Relaxed structures: Ia-3 Y2O3(110) on Fm-3m SrS(100)

2 cells of Y2O3(110) on 9 of SrS(100), with [1-1-1] along [01-3]; the film is strained by +4.6% and −1.4% in the plane and −1.1% along its normal. The learned potential PET-MAD placed the film on the substrate, for up to three pairs of terminations. DFT then relaxed up to 6 Å on each side of the interface, with the rest of the substrate held and the rest of the film rigid, and the same atoms of each slab alone.

The interface (120 O, 54 S, 54 Sr and 80 Y atoms), relaxed in r2SCAN+rVV10:
308
Lattice="4.2603 8.5205 0 -17.041 4.2603 0 0 0 48" pbc="T T F"
S 0.004 0.003 6.748
S -12.777 4.264 6.748
S -8.517 4.264 6.748
S -4.257 4.264 6.748
S 0.004 4.264 6.748
S -12.777 8.524 6.748
S -8.517 8.524 6.748
S -4.257 8.524 6.748
S 0.004 8.524 6.748
Sr -6.387 2.133 6.794
Sr -2.126 2.133 6.794
Sr -14.907 6.393 6.794
Sr -10.647 6.393 6.794
Sr -6.387 6.393 6.794
Sr -2.126 6.393 6.794
Sr 2.134 6.393 6.794
Sr -10.647 10.653 6.794
Sr -6.387 10.653 6.794
Sr -17.036 4.264 9.736
Sr -12.776 4.264 9.736
Sr -8.516 4.264 9.736
Sr -4.255 4.264 9.736
Sr 0.005 4.264 9.736
Sr -12.776 8.524 9.736
Sr -8.516 8.524 9.736
Sr -4.255 8.524 9.736
Sr 0.005 8.524 9.736
S -6.387 2.134 9.751
S -2.127 2.134 9.751
S -14.908 6.395 9.751
S -10.648 6.395 9.751
S -6.387 6.395 9.751
S -2.127 6.395 9.751
S 2.133 6.395 9.751
S -10.648 10.655 9.751
S -6.387 10.655 9.751
S 0 0 12.758
Sr -6.39 2.13 12.758
Sr -2.13 2.13 12.758
S -12.781 4.26 12.758
S -8.521 4.26 12.758
S -4.26 4.26 12.758
S 0 4.26 12.758
Sr -14.911 6.39 12.758
Sr -10.651 6.39 12.758
Sr -6.39 6.39 12.758
Sr -2.13 6.39 12.758
Sr 2.13 6.39 12.758
S -12.781 8.521 12.758
S -8.521 8.521 12.758
S -4.26 8.521 12.758
S 0 8.521 12.758
Sr -10.651 10.651 12.758
Sr -6.39 10.651 12.758
Sr 0 0 15.77
S -6.39 2.13 15.77
S -2.13 2.13 15.77
Sr -12.781 4.26 15.77
Sr -8.521 4.26 15.77
Sr -4.26 4.26 15.77
Sr 0 4.26 15.77
S -14.911 6.39 15.77
S -10.651 6.39 15.77
S -6.39 6.39 15.77
S -2.13 6.39 15.77
S 2.13 6.39 15.77
Sr -12.781 8.521 15.77
Sr -8.521 8.521 15.77
Sr -4.26 8.521 15.77
Sr 0 8.521 15.77
S -10.651 10.651 15.77
S -6.39 10.651 15.77
Sr -6.35 2.204 18.73
Sr -2.127 2.236 18.695
S 0.046 4.277 18.686
Sr 2.131 6.372 18.735
Sr -2.114 6.523 18.706
S 4.246 8.499 18.679
S 0.089 8.607 18.722
S -8.505 4.251 18.834
S -4.199 4.353 18.754
Sr -14.93 6.304 18.766
Sr -10.651 6.308 18.847
Sr -6.369 6.436 18.813
S -12.851 8.398 18.832
S -4.22 8.586 18.797
S -12.85 4.18 18.91
S -8.558 8.469 18.874
Sr -10.678 10.519 18.873
Sr -6.404 10.597 18.857
Sr -0.068 4.574 21.522
Sr 3.982 8.488 21.467
S -6.154 2.353 21.631
S -1.891 6.725 21.58
S -1.934 2.375 21.652
Sr 0.232 8.859 21.701
Sr -3.934 4.468 21.841
S -10.706 6.044 21.82
S -6.199 6.408 21.762
S 2.041 6.407 21.752
Sr -8.375 4.189 21.936
Sr -13.072 8.124 21.883
S -6.294 10.441 21.851
S -11.048 10.462 21.889
Sr -3.891 8.65 21.992
Sr -12.863 3.901 22.078
S -15.266 6.128 22.264
Sr -8.715 8.217 22.394
O -1.189 5.268 24.238
O -12.777 7.304 24.239
O -2.575 8.827 24.193
O -11.831 3.719 24.339
O -4.469 4.375 24.312
O 0.201 9.525 24.316
Y -5.754 2.397 24.37
O -7.367 4.221 24.391
Y -6.08 5.995 24.386
Y -11.883 12.523 24.427
Y -0.315 3.3 24.525
O -10.022 7.89 24.522
O -7.154 7.999 24.485
Y -6.671 10.211 24.55
Y -11.089 5.886 24.636
Y -0.733 7.436 24.612
O -0.728 1.168 24.672
Y -11.722 9.265 24.759
O -10.349 10.969 24.809
O -13.195 10.916 24.894
O 1.291 3.949 25.84
Y -2.96 5.155 25.811
O -4.699 6.767 25.944
O -5.026 10.343 25.878
Y -2.46 1.133 26.017
O -15.103 4.88 26.068
O 1.007 7.533 26.1
Y -13.325 3.406 26.164
O -1.676 3.363 26.215
O -9.383 5.645 26.178
Y -13.985 6.855 26.168
Y -8.65 7.848 26.22
Y -3.449 8.722 26.2
Y -8.202 3.757 26.446
O -7.85 10.056 26.401
O -6.477 2.196 26.468
O -12.283 5.456 26.526
Y 2.483 5.934 26.466
O -1.824 7.144 26.478
O -12.817 8.708 26.635
Y 0.047 3.509 27.837
O -3.868 1.247 27.866
O -3.88 4.749 27.864
O -10.184 7.788 27.906
Y -6.248 9.926 27.922
O -0.918 1.347 27.984
O -7.236 7.749 28.023
O -10.265 11.248 27.95
Y -16.105 4.426 28.083
O -6.849 4.636 28.095
Y -10.72 5.567 28.088
Y -5.431 6.459 28.078
Y -0.146 7.554 28.077
O -9.654 3.517 28.236
O -15.161 6.619 28.241
O -4.468 8.639 28.224
O -13.262 11.097 28.184
Y -5.26 2.93 28.277
O 0.991 5.604 28.264
Y -11.657 9.442 28.371
O -12.377 4.993 29.605
O -1.726 7.123 29.605
Y -2.34 1.603 29.69
O -1.123 3.675 29.697
Y -8.73 7.994 29.69
O -7.513 10.065 29.697
O -6.811 2.197 29.809
O -13.201 8.587 29.809
Y -8.176 4.034 29.92
Y -2.849 5.098 29.92
Y 2.475 6.164 29.92
Y -9.24 11.488 29.92
O -9.541 5.869 30.034
O 1.11 7.999 30.034
O -15.227 4.39 30.142
O -4.576 6.521 30.142
O -3.973 3.071 30.235
Y -14.008 6.463 30.15
Y -3.357 8.593 30.15
O -10.363 9.461 30.235
Y -11.085 5.089 31.536
Y -0.434 7.22 31.536
O -1.219 1.511 31.618
O -6.702 4.565 31.586
O -7.609 7.901 31.618
O -13.093 10.955 31.586
O -9.5 3.4 31.701
O 1.15 5.53 31.701
Y -5.585 2.587 31.758
Y -0.258 3.687 31.783
Y -11.975 8.978 31.758
Y -6.648 10.077 31.783
O -12.458 3.27 31.947
O -1.808 5.4 31.947
O -15.466 6.698 31.851
O -12.525 6.746 31.929
O -4.815 8.829 31.851
O -1.875 8.876 31.929
Y -16.444 4.516 32.008
Y -5.793 6.646 32.008
O -3.972 2.901 33.298
O -10.362 9.291 33.298
Y -8.187 4.296 33.371
O -9.937 5.809 33.361
Y 2.463 6.426 33.371
O 0.713 7.939 33.361
Y -2.316 1.371 33.62
O -14.802 4.49 33.56
O -4.151 6.62 33.56
Y -14.032 6.698 33.62
Y -8.706 7.761 33.62
Y -3.382 8.828 33.62
O -6.874 2.513 33.681
O -13.264 8.904 33.681
O -1.087 3.323 33.877
Y -2.836 4.836 33.869
O -7.053 6.233 33.941
O 3.598 8.363 33.941
O -7.478 9.713 33.877
Y -9.227 11.226 33.869
Y -5.229 2.489 35.231
Y -11.619 8.88 35.231
O -9.218 3.729 35.293
O 1.433 5.859 35.293
O -15.54 6.645 35.31
O -4.89 8.776 35.31
O -12.598 6.692 35.388
O -1.948 8.822 35.388
O -12.175 3.599 35.541
Y -16.089 4.416 35.482
Y -10.766 5.447 35.456
O -1.524 5.729 35.541
Y -5.438 6.546 35.482
Y -0.115 7.577 35.456
O -3.415 1.23 35.621
O -9.805 7.621 35.621
Y 0.059 4.042 35.704
O -4.322 4.566 35.653
Y -6.331 10.433 35.704
O -10.712 10.956 35.653
O -7.054 6.079 36.989
O 3.596 8.209 36.989
O -6.446 2.616 37.087
Y -14.052 6.936 37.09
O -12.836 9.007 37.087
Y -3.401 9.066 37.09
O -1.475 3.256 37.223
O -7.865 9.646 37.223
Y -8.182 4.032 37.296
Y -2.837 5.096 37.311
Y 2.469 6.162 37.296
Y -9.227 11.486 37.311
O -14.85 4.811 37.403
O -4.199 6.941 37.403
Y -2.28 1.126 37.512
Y -8.67 7.516 37.512
O 1.339 4.136 37.646
O -9.904 5.462 37.563
O 0.746 7.592 37.563
O -5.051 10.527 37.646
Y -5.698 6.185 38.945
Y -12.088 12.575 38.945
O -12.017 3.507 39.019
O -1.366 5.638 39.019
O -12.863 6.848 38.989
O -2.212 8.978 38.989
O -4.179 4.495 39.054
O -10.569 10.885 39.054
Y -5.553 2.652 39.186
Y -11.944 9.043 39.186
O -3.718 1.371 39.28
Y -0.273 3.661 39.277
O -7.128 4.342 39.297
O -10.109 7.761 39.28
Y -6.664 10.052 39.277
O -13.518 10.732 39.297
O -0.825 1.414 39.35
O -7.215 7.805 39.35
Y -11.046 5.566 39.574
Y -0.396 7.696 39.574
O 1.405 4.063 40.647
O -15.165 4.838 40.611
O -4.515 6.968 40.611
O -4.985 10.453 40.647
Y -2.809 5.481 40.704
Y -9.199 11.871 40.704
Y -2.306 1.393 40.863
Y -13.952 6.711 40.87
Y -8.697 7.784 40.863
Y -3.301 8.841 40.87
O -1.876 3.506 41.022
O -9.259 5.619 41.027
O 1.391 7.749 41.027
O -8.266 9.896 41.022
Y -8.149 3.693 41.067
Y 2.501 5.823 41.067
O -6.462 2.332 41.191
O -12.852 8.722 41.191
O -12.441 5.191 41.253
O -1.79 7.321 41.253

The strained slab of Ia-3 Y2O3(110) alone (120 O and 80 Y atoms), relaxed in r2SCAN+rVV10:
200
Lattice="4.2603 8.5205 0 -17.041 4.2603 0 0 0 30.24" pbc="T T F"
O -11.786 3.495 6.649
O -1.135 5.625 6.649
O -12.973 6.936 6.636
O -2.322 9.066 6.636
Y -5.843 6.022 6.731
Y -12.233 12.412 6.731
O -0.67 1.466 6.824
O -4.299 4.469 6.814
O -7.06 7.856 6.824
O -10.689 10.86 6.814
Y -5.607 2.567 6.918
Y -0.317 3.647 6.878
Y -11.998 8.958 6.918
Y -6.707 10.037 6.878
O -3.902 1.295 6.992
O -7.095 4.357 7.01
O -10.293 7.685 6.992
O -13.486 10.748 7.01
Y -11.238 5.627 7.061
Y -0.587 7.757 7.061
O 1.321 3.959 8.204
Y -2.869 5.336 8.233
O -5.069 10.35 8.204
Y -9.26 11.726 8.233
O -15.277 4.724 8.332
O -4.627 6.854 8.332
Y -2.332 1.298 8.461
O -9.501 5.522 8.543
Y -14.056 6.699 8.546
Y -8.722 7.688 8.461
O 1.15 7.652 8.543
Y -3.405 8.829 8.546
O -1.552 3.542 8.616
O -7.943 9.932 8.616
Y -8.196 3.77 8.842
Y 2.455 5.9 8.842
O -6.459 2.243 8.917
O -12.398 5.213 8.893
O -1.747 7.343 8.893
O -12.849 8.634 8.917
Y 0.085 3.519 10.225
O -3.859 4.802 10.238
Y -6.306 9.91 10.225
O -10.25 11.193 10.238
O -3.805 1.323 10.262
O -0.874 1.359 10.341
O -10.196 7.713 10.262
O -7.264 7.749 10.341
Y -16.085 4.371 10.438
Y -5.434 6.501 10.438
O -6.849 4.67 10.5
Y -10.757 5.494 10.454
Y -0.107 7.624 10.454
O -13.24 11.06 10.5
O -9.658 3.478 10.627
O 0.993 5.608 10.627
O -15.144 6.558 10.585
O -4.494 8.688 10.585
Y -5.242 2.983 10.669
Y -11.632 9.373 10.669
Y -2.332 1.598 12.045
O -12.369 4.988 11.96
O -1.718 7.119 11.96
Y -8.722 7.989 12.045
O -1.115 3.67 12.052
O -7.505 10.06 12.052
O -6.803 2.192 12.164
O -13.194 8.582 12.164
Y -8.168 4.029 12.275
Y -2.841 5.093 12.275
Y 2.482 6.159 12.275
Y -9.232 11.483 12.275
O -9.533 5.864 12.389
O 1.118 7.994 12.389
O -15.219 4.385 12.497
Y -14 6.458 12.505
O -4.568 6.516 12.497
Y -3.349 8.588 12.505
O -3.965 3.066 12.59
O -10.356 9.456 12.59
O -6.694 4.56 13.941
Y -11.077 5.084 13.891
Y -0.426 7.215 13.891
O -13.085 10.95 13.941
O -1.211 1.506 13.973
O -7.602 7.896 13.973
Y -5.577 2.582 14.113
O -9.493 3.395 14.056
Y -0.25 3.682 14.138
O 1.158 5.525 14.056
Y -11.967 8.973 14.113
Y -6.64 10.072 14.138
O -15.458 6.693 14.206
O -4.807 8.823 14.206
O -12.45 3.265 14.302
O -1.8 5.395 14.302
O -12.518 6.741 14.284
O -1.867 8.871 14.284
Y -16.436 4.511 14.363
Y -5.785 6.641 14.363
O -3.964 2.896 15.653
Y -8.18 4.291 15.726
O -9.929 5.804 15.716
Y 2.471 6.421 15.726
O 0.721 7.934 15.716
O -10.355 9.286 15.653
O -14.794 4.485 15.915
O -4.143 6.615 15.915
Y -2.308 1.366 15.974
O -6.866 2.508 16.036
Y -14.025 6.693 15.975
Y -8.699 7.756 15.974
Y -3.374 8.823 15.975
O -13.257 8.899 16.036
O -1.079 3.318 16.232
Y -2.829 4.831 16.224
O -7.47 9.708 16.232
Y -9.219 11.221 16.224
O -7.045 6.228 16.296
O 3.606 8.358 16.296
Y -5.221 2.484 17.586
O -9.21 3.724 17.648
O 1.441 5.854 17.648
Y -11.611 8.874 17.586
O -15.532 6.641 17.665
O -12.591 6.687 17.742
O -4.882 8.771 17.665
O -1.94 8.817 17.742
Y -16.081 4.411 17.837
Y -10.758 5.441 17.811
Y -5.431 6.541 17.837
Y -0.107 7.572 17.811
O -12.167 3.594 17.896
O -1.516 5.724 17.896
O -3.407 1.226 17.976
O -4.314 4.561 18.008
O -9.797 7.616 17.976
O -10.704 10.951 18.008
Y 0.067 4.037 18.059
Y -6.324 10.428 18.059
O -7.047 6.074 19.344
O 3.604 8.204 19.344
O -6.438 2.611 19.441
Y -14.044 6.931 19.445
O -12.828 9.002 19.441
Y -3.393 9.062 19.445
O -1.467 3.251 19.578
O -7.857 9.641 19.578
Y -8.174 4.027 19.651
Y -2.829 5.091 19.666
Y 2.476 6.158 19.651
Y -9.219 11.482 19.666
O -14.842 4.806 19.758
O -4.191 6.936 19.758
Y -2.272 1.121 19.867
O -9.897 5.457 19.918
Y -8.662 7.511 19.867
O 0.754 7.587 19.918
O 1.347 4.131 20.001
O -5.044 10.522 20.001
Y -5.69 6.18 21.3
O -12.855 6.843 21.343
O -2.205 8.973 21.343
Y -12.08 12.57 21.3
O -12.009 3.502 21.374
O -4.171 4.489 21.409
O -1.358 5.633 21.374
O -10.562 10.88 21.409
Y -5.545 2.647 21.541
Y -11.936 9.038 21.541
O -3.711 1.366 21.635
Y -0.266 3.656 21.632
O -10.101 7.756 21.635
Y -6.656 10.047 21.632
O -0.817 1.409 21.705
O -7.12 4.337 21.652
O -7.207 7.8 21.705
O -13.51 10.727 21.652
Y -11.039 5.561 21.928
Y -0.388 7.691 21.928
O 1.413 4.058 23.002
O -15.158 4.833 22.965
O -4.507 6.963 22.965
O -4.977 10.448 23.002
Y -2.801 5.476 23.059
Y -9.192 11.866 23.059
Y -2.299 1.388 23.218
Y -13.944 6.706 23.225
Y -8.689 7.779 23.218
Y -3.294 8.836 23.225
O -1.868 3.501 23.376
Y -8.142 3.688 23.422
O -9.251 5.614 23.382
Y 2.509 5.818 23.422
O 1.399 7.744 23.382
O -8.258 9.891 23.376
O -6.454 2.327 23.546
O -12.845 8.717 23.546
O -12.433 5.186 23.608
O -1.782 7.316 23.608

The interface (120 O, 54 S, 54 Sr and 80 Y atoms), relaxed in r2SCAN+rVV10:
308
Lattice="4.2603 8.5205 0 -17.041 4.2603 0 0 0 48" pbc="T T F"
S 0.004 0.003 6.749
S -12.777 4.264 6.749
S -8.517 4.264 6.749
S -4.257 4.264 6.749
S 0.004 4.264 6.749
S -12.777 8.524 6.749
S -8.517 8.524 6.749
S -4.257 8.524 6.749
S 0.004 8.524 6.749
Sr -6.387 2.133 6.795
Sr -2.126 2.133 6.795
Sr -14.907 6.393 6.795
Sr -10.647 6.393 6.795
Sr -6.387 6.393 6.795
Sr -2.126 6.393 6.795
Sr 2.134 6.393 6.795
Sr -10.647 10.653 6.795
Sr -6.387 10.653 6.795
Sr -17.036 4.264 9.737
Sr -12.776 4.264 9.737
Sr -8.516 4.264 9.737
Sr -4.255 4.264 9.737
Sr 0.005 4.264 9.737
Sr -12.776 8.524 9.737
Sr -8.516 8.524 9.737
Sr -4.255 8.524 9.737
Sr 0.005 8.524 9.737
S -6.387 2.134 9.752
S -2.127 2.134 9.752
S -14.908 6.395 9.752
S -10.648 6.395 9.752
S -6.387 6.395 9.752
S -2.127 6.395 9.752
S 2.133 6.395 9.752
S -10.648 10.655 9.752
S -6.387 10.655 9.752
S 0 0 12.759
Sr -6.39 2.13 12.759
Sr -2.13 2.13 12.759
S -12.781 4.26 12.759
S -8.521 4.26 12.759
S -4.26 4.26 12.759
S 0 4.26 12.759
Sr -14.911 6.39 12.759
Sr -10.651 6.39 12.759
Sr -6.39 6.39 12.759
Sr -2.13 6.39 12.759
Sr 2.13 6.39 12.759
S -12.781 8.521 12.759
S -8.521 8.521 12.759
S -4.26 8.521 12.759
S 0 8.521 12.759
Sr -10.651 10.651 12.759
Sr -6.39 10.651 12.759
Sr 0 0 15.772
S -6.39 2.13 15.772
S -2.13 2.13 15.772
Sr -12.781 4.26 15.772
Sr -8.521 4.26 15.772
Sr -4.26 4.26 15.772
Sr 0 4.26 15.772
S -14.911 6.39 15.772
S -10.651 6.39 15.772
S -6.39 6.39 15.772
S -2.13 6.39 15.772
S 2.13 6.39 15.772
Sr -12.781 8.521 15.772
Sr -8.521 8.521 15.772
Sr -4.26 8.521 15.772
Sr 0 8.521 15.772
S -10.651 10.651 15.772
S -6.39 10.651 15.772
Sr -2.12 2.162 18.709
S -0.037 4.252 18.713
Sr -14.911 6.269 18.747
Sr 2.161 6.278 18.695
Sr -2.102 6.486 18.729
S 4.191 8.443 18.727
S -0.001 8.581 18.654
Sr -6.387 2.295 18.79
S -4.185 4.375 18.767
Sr -6.393 6.445 18.808
S -12.843 8.4 18.791
S -4.184 8.596 18.846
Sr -10.704 10.522 18.788
S -12.829 4.166 18.866
S -8.519 4.304 18.872
Sr -10.69 6.352 18.894
S -8.519 8.505 18.877
Sr -6.382 10.677 18.857
Sr 0.14 8.706 21.404
Sr 0.011 4.173 21.539
S -15.229 5.957 21.647
S 1.987 6.251 21.591
Sr 3.979 8.229 21.642
S -2.145 2.215 21.727
S -6.111 2.483 21.823
Sr -3.951 4.671 21.755
S -6.234 6.572 21.762
S -10.879 10.273 21.758
S -10.76 6.307 21.937
Sr -4.01 8.798 21.92
S -6.418 10.694 21.887
Sr -13.098 3.973 21.999
Sr -8.416 8.477 22.01
S -1.801 6.681 22.068
Sr -13.258 8.11 22.346
Sr -8.46 4.365 22.352
O -4.194 5.224 24.215
O -4.646 8.83 24.23
O -14.197 3.634 24.324
O -14.945 7.246 24.302
Y -11.315 10.284 24.422
Y -5.379 3.308 24.489
O -9.866 4.148 24.491
Y -15.908 5.206 24.547
Y -5.798 6.85 24.49
Y -10.835 6.127 24.646
O -12.106 8.102 24.622
O -7.488 8.456 24.567
O -6.951 4.755 24.678
O 0.822 6.194 24.667
Y -0.509 7.847 24.693
Y -6.137 10.431 24.678
O -12.89 11.677 24.703
O -1.66 9.729 24.828
O -0.617 2.114 24.957
Y 0.39 4.136 25.043
Y -13.675 7.245 26.106
O 1.084 8.63 26.071
Y -3.313 9.031 26.077
O -4.039 3.327 26.231
O -9.391 6.546 26.185
Y 2.363 6.789 26.185
Y -8.435 4.453 26.283
O -12.152 5.508 26.274
Y -3.166 5.46 26.273
O -1.742 7.329 26.341
O -10.266 9.996 26.272
Y -13.507 3.622 26.417
O -4.695 7.143 26.449
O -4.671 10.745 26.436
O -7.519 10.765 26.43
Y -2.11 2.157 26.543
O -1.262 4.363 26.532
O -15.03 5.363 26.564
Y -8.505 8.647 26.553
O 1.824 4.489 26.654
O -6.756 4.8 27.836
O -13.084 11.277 27.83
O -2.101 9.844 27.947
Y -10.885 6.303 28.019
O -12.599 7.816 27.995
Y -0.317 8.377 27.96
O -6.877 8.555 28.132
O -0.51 2.189 28.163
Y -5.09 3.26 28.226
O 1.051 6.653 28.239
Y -11.427 9.781 28.229
Y -6.12 10.746 28.202
O -9.649 4.445 28.259
Y 0.23 4.449 28.254
Y -16.218 4.704 28.422
Y -5.61 6.722 28.445
O -3.421 1.729 28.53
O -3.877 5.217 28.463
O -9.772 8.219 28.512
O -10.207 11.724 28.471
Y -7.987 4.442 29.809
Y 2.664 6.572 29.809
O -1.257 4.338 29.888
O -11.976 5.682 29.871
O -1.325 7.812 29.871
O -7.648 10.729 29.888
O -8.966 2.255 29.965
O 1.685 4.385 29.965
Y -13.524 7.4 30.034
Y -2.873 9.53 30.034
Y -1.806 2.109 30.059
O -14.933 5.552 30.119
O -4.282 7.682 30.119
Y -8.197 8.499 30.059
O -6.173 3.184 30.199
O -7.08 6.519 30.231
O 3.571 8.649 30.231
O -12.563 9.574 30.199
Y -13.35 3.865 30.282
Y -2.699 5.995 30.282
O -3.419 1.621 31.581
O -9.809 8.011 31.581
O -9.206 4.563 31.673
Y 0.228 4.622 31.667
O 1.445 6.693 31.673
Y -6.163 11.012 31.667
O -4.244 5.215 31.785
O -10.634 11.605 31.785
Y -16.259 4.922 31.897
Y -10.933 5.986 31.897
Y -5.609 7.052 31.897
Y -0.282 8.116 31.897
O -0.583 2.497 32.011
O -6.974 8.887 32.011
Y -5.05 3.091 32.127
O -12.66 7.409 32.119
Y -11.44 9.481 32.127
O -2.009 9.539 32.119
O -12.056 3.959 32.212
O -1.406 6.089 32.212
Y -2.127 1.717 33.513
Y -8.517 8.108 33.513
O -9.302 2.399 33.595
O 1.348 4.529 33.595
O -14.786 5.453 33.562
O -4.135 7.583 33.562
Y -13.668 3.475 33.735
Y -3.018 5.606 33.735
O -6.933 6.418 33.678
O 3.717 8.548 33.678
O -6.508 3.326 33.828
Y -8.341 4.575 33.76
Y 2.31 6.705 33.76
O -12.899 9.716 33.828
O -3.568 3.374 33.906
O -9.891 6.288 33.924
O 0.76 8.418 33.924
O -9.958 9.764 33.906
Y -13.876 7.534 33.984
Y -3.226 9.664 33.984
O -0.98 2.437 35.338
O -12.055 3.789 35.275
Y -16.271 5.184 35.347
O -1.405 5.919 35.275
Y -5.62 7.314 35.347
O -7.37 8.827 35.338
O -12.235 7.508 35.537
O -1.584 9.638 35.537
Y -5.075 3.326 35.597
Y 0.251 4.389 35.596
Y -11.465 9.716 35.597
Y -6.139 10.779 35.596
O -4.307 5.532 35.658
O -10.697 11.922 35.658
Y -10.92 5.724 35.846
Y -0.269 7.854 35.846
O -9.17 4.211 35.854
O 1.48 6.341 35.854
O -15.136 7.121 35.918
O -4.485 9.251 35.918
Y -13.29 3.384 37.203
Y -2.64 5.515 37.203
O -0.287 0.328 37.253
O -6.605 3.278 37.272
O -6.677 6.718 37.253
O -12.995 9.668 37.272
Y -1.816 2.073 37.401
O -3.648 3.299 37.357
Y -8.206 8.463 37.401
O -10.039 9.689 37.357
O -9.61 6.622 37.502
Y -13.523 7.419 37.453
O 1.04 8.752 37.502
Y -2.872 9.549 37.453
O -0.823 4.254 37.63
Y -8.044 4.948 37.634
O -12.397 5.466 37.609
Y 2.607 7.078 37.634
O -1.747 7.596 37.609
O -7.213 10.644 37.63
O -3.932 5.603 38.999
O -15.17 6.902 38.991
O -4.519 9.032 38.991
O -10.322 11.993 38.999
Y -5.127 3.515 39.064
Y -11.517 9.905 39.064
O -9.58 4.176 39.201
O 1.071 6.306 39.201
Y -16.289 4.894 39.331
Y -5.638 7.024 39.331
Y -10.967 6.035 39.399
O -12.344 7.817 39.408
Y -0.316 8.166 39.399
O -1.693 9.947 39.408
O -0.989 2.061 39.487
O -7.379 8.452 39.487
Y 0.252 4.172 39.653
O -6.756 4.987 39.659
Y -6.138 10.562 39.653
O -13.146 11.378 39.659
O -12.429 5.259 40.786
Y -13.967 6.906 40.828
O -1.778 7.389 40.786
Y -3.317 9.036 40.828
O -3.957 3.45 40.916
O -10.347 9.84 40.916
Y -13.688 3.502 40.994
Y -8.386 4.516 40.96
Y -3.038 5.632 40.994
O -9.333 6.504 41.01
Y 2.264 6.646 40.96
O 1.317 8.634 41.01
Y -2.266 2.259 41.19
O -8.66 2.394 41.23
O -1.283 4.24 41.194
O 1.99 4.524 41.23
Y -8.656 8.65 41.19
O -7.674 10.63 41.194
O -15.233 5.114 41.259
O -4.582 7.244 41.259
